Relaxed surfaces of Fe3Pt2 (I4/mmm)

Miller indices refer to the conventional cell with roughly a = 2.7 Å, c = 18.9 Å. A slab's termination, or an adsorbate's site, needn't be the most stable one. Unless it was free, the lattice is the bulk crystal's, which may come from another functional.

A (105) slab (12 Fe and 8 Pt atoms, net moment 39.3 μB), relaxed in RPBE:
20
Lattice="2.74 0 0 -1.37 11.6048 0 0 0 20.9151" pbc="T T F"
Fe 1.37 0.908 6.938
Fe 1.37 10.255 6.958
Pt 0 3.284 7.223
Fe 1.37 5.576 7.34
Pt 0 7.969 7.264
Fe 0 10.504 9.039
Pt 0 1.199 9.159
Fe 1.37 8.336 9.42
Fe 1.37 3.6 9.467
Pt 0 6.014 9.606
Pt 1.37 11.01 11.309
Fe 1.37 1.818 11.448
Fe 0 8.687 11.495
Pt 0 4.219 11.756
Fe 1.37 6.519 11.876
Fe 0 11.447 13.575
Pt 0 2.135 13.692
Pt 1.37 9.054 13.651
Fe 1.37 4.511 13.978
Fe 0 6.768 13.957

A (105) slab with H added as an adsorbate (24 Fe, 1 H and 16 Pt atoms, net moment 79.1 μB), relaxed in RPBE with the first 20 atoms held:
41
Lattice="5.4801 0 0 -1.37 11.6048 0 0 0 20.9151" pbc="T T F"
Fe 1.37 0.908 5.688
Fe 4.11 0.908 5.688
Fe 1.37 10.255 5.708
Fe 4.11 10.255 5.708
Pt 0 3.284 5.973
Pt 2.74 3.284 5.973
Pt 0 7.969 6.014
Pt 2.74 7.969 6.014
Fe 1.37 5.576 6.09
Fe 4.11 5.576 6.09
Fe 0 10.504 7.789
Fe 2.74 10.504 7.789
Pt 0 1.199 7.909
Pt 2.74 1.199 7.909
Fe 1.37 3.6 8.217
Fe 4.11 3.6 8.217
Fe 1.37 8.336 8.17
Fe 4.11 8.336 8.17
Pt 0 6.014 8.356
Pt 2.74 6.014 8.356
Pt 1.371 11.005 10.061
Pt 4.11 11.004 10.06
Fe 1.378 1.82 10.189
Fe 4.105 1.82 10.189
Fe 0.002 8.69 10.25
Fe 2.741 8.687 10.254
Pt 0.001 4.198 10.488
Pt 2.741 4.235 10.547
Fe 1.361 6.521 10.619
Fe 4.122 6.521 10.619
Fe 0.008 11.393 12.334
Fe 2.735 11.391 12.334
Pt 0.002 2.066 12.417
Pt 2.742 2.091 12.437
Pt 1.368 8.998 12.415
Pt 4.115 9.001 12.412
Fe 0.002 6.699 12.745
Fe 2.742 6.734 12.69
Fe 1.359 4.462 12.758
Fe 4.124 4.462 12.756
H 0 5.176 13.734

A (105) slab with H added as an adsorbate (24 Fe, 1 H and 16 Pt atoms, net moment 79.1 μB), relaxed in RPBE with the first 20 atoms held:
41
Lattice="5.4801 0 0 -1.37 11.6048 0 0 0 20.9151" pbc="T T F"
Fe 1.37 0.908 5.688
Fe 4.11 0.908 5.688
Fe 1.37 10.255 5.708
Fe 4.11 10.255 5.708
Pt 0 3.284 5.973
Pt 2.74 3.284 5.973
Pt 0 7.969 6.014
Pt 2.74 7.969 6.014
Fe 1.37 5.576 6.09
Fe 4.11 5.576 6.09
Fe 0 10.504 7.789
Fe 2.74 10.504 7.789
Pt 0 1.199 7.909
Pt 2.74 1.199 7.909
Fe 1.37 3.6 8.217
Fe 4.11 3.6 8.217
Fe 1.37 8.336 8.17
Fe 4.11 8.336 8.17
Pt 0 6.014 8.356
Pt 2.74 6.014 8.356
Pt 1.371 11.011 10.064
Pt 4.111 11.009 10.062
Fe 1.371 1.816 10.198
Fe 4.112 1.817 10.203
Fe 0.002 8.685 10.245
Fe 2.741 8.686 10.246
Pt 0.003 4.216 10.494
Pt 2.739 4.216 10.494
Fe 1.371 6.531 10.629
Fe 4.112 6.518 10.667
Fe -0.006 11.466 12.325
Fe 2.748 11.466 12.325
Pt 0.005 2.158 12.44
Pt 2.739 2.154 12.439
Pt 1.372 9.104 12.392
Pt 4.112 9.058 12.396
Fe 4.111 4.513 12.698
Fe 1.371 4.561 12.732
Fe 0 6.803 12.758
Fe 2.744 6.804 12.756
H 1.374 6.005 13.723

A (105) slab (24 Fe and 16 Pt atoms, net moment 79.5 μB), relaxed in RPBE with the first 20 atoms held:
40
Lattice="5.4801 0 0 -1.37 11.6048 0 0 0 20.9151" pbc="T T F"
Fe 1.37 0.908 5.688
Fe 4.11 0.908 5.688
Fe 1.37 10.255 5.708
Fe 4.11 10.255 5.708
Pt 0 3.284 5.973
Pt 2.74 3.284 5.973
Pt 0 7.969 6.014
Pt 2.74 7.969 6.014
Fe 1.37 5.576 6.09
Fe 4.11 5.576 6.09
Fe 0 10.504 7.789
Fe 2.74 10.504 7.789
Pt 0 1.199 7.909
Pt 2.74 1.199 7.909
Fe 1.37 3.6 8.217
Fe 4.11 3.6 8.217
Fe 1.37 8.336 8.17
Fe 4.11 8.336 8.17
Pt 0 6.014 8.356
Pt 2.74 6.014 8.356
Pt 1.371 11.008 10.063
Pt 4.111 11.007 10.063
Fe 1.372 1.82 10.193
Fe 4.112 1.82 10.194
Fe 0.002 8.688 10.254
Fe 2.742 8.688 10.253
Pt 0.002 4.216 10.513
Pt 2.742 4.217 10.515
Fe 1.371 6.514 10.625
Fe 4.112 6.514 10.625
Fe 0.001 11.413 12.334
Fe 2.743 11.412 12.333
Pt 0.003 2.102 12.436
Pt 2.743 2.1 12.438
Pt 1.372 9.023 12.413
Pt 4.112 9.022 12.412
Fe 1.371 4.474 12.737
Fe 4.114 4.475 12.737
Fe 0.002 6.736 12.712
Fe 2.742 6.733 12.708
